Relaxed point defects in CaBiN (Pbcm)

Each is one defect in a periodic cell, named by the atoms that it adds and removes. Nearby atoms may have rearranged, and its site needn't be the most stable one. Unless it was free, the lattice is the bulk crystal's, which may come from another functional.

One N vacancy (Bi16Ca16N15), relaxed in r2SCAN+rVV10:
47
Lattice="0 -9.9948 0 10.1274 0 0 0 4.9974 9.9535" pbc="T T T"
N 6.312 -7.49 1.244
Ca 3.959 -7.359 1.244
Bi 8.504 -7.385 1.244
N 3.812 -4.97 1.244
Ca 6.226 -4.967 1.244
Bi 1.623 -4.87 1.244
Ca 3.959 -2.578 1.244
N 6.322 -2.45 1.244
Bi 8.515 -2.378 1.244
Ca 6.41 0.037 1.244
Bi 1.677 0.104 1.244
Bi 1.645 -7.714 3.655
N 3.812 -7.532 3.72
Ca 6.197 -7.519 3.734
Bi 8.511 -5.118 3.726
Ca 3.963 -5.022 3.742
N 6.345 -5.013 3.727
Bi 1.639 -2.623 3.714
N 3.81 -2.496 3.714
Ca 6.198 -2.515 3.732
Bi 8.508 -0.111 3.739
N 6.315 -0.016 3.713
Ca 3.959 -0.03 3.846
N 3.818 -4.976 6.208
Ca 6.214 -4.97 6.209
Bi 1.636 -4.862 6.182
Ca 3.956 -2.475 6.227
N 6.34 -2.475 6.221
Bi 8.507 -2.377 6.224
N 3.818 0.022 6.233
Ca 6.214 0.028 6.233
Ca 3.956 2.522 6.215
N 6.34 2.522 6.221
Bi 8.507 2.62 6.218
Bi 1.636 0.135 6.26
Ca 3.959 -5.027 8.596
Bi 8.508 -5.108 8.703
N 6.315 -5.013 8.729
N 3.812 -2.535 8.722
Ca 6.197 -2.522 8.708
Bi 8.511 -0.12 8.716
Ca 3.963 -0.024 8.7
N 6.345 -0.015 8.714
Bi 1.639 2.374 8.728
N 3.81 2.501 8.727
Ca 6.198 2.483 8.71
Bi 1.645 -2.717 8.787
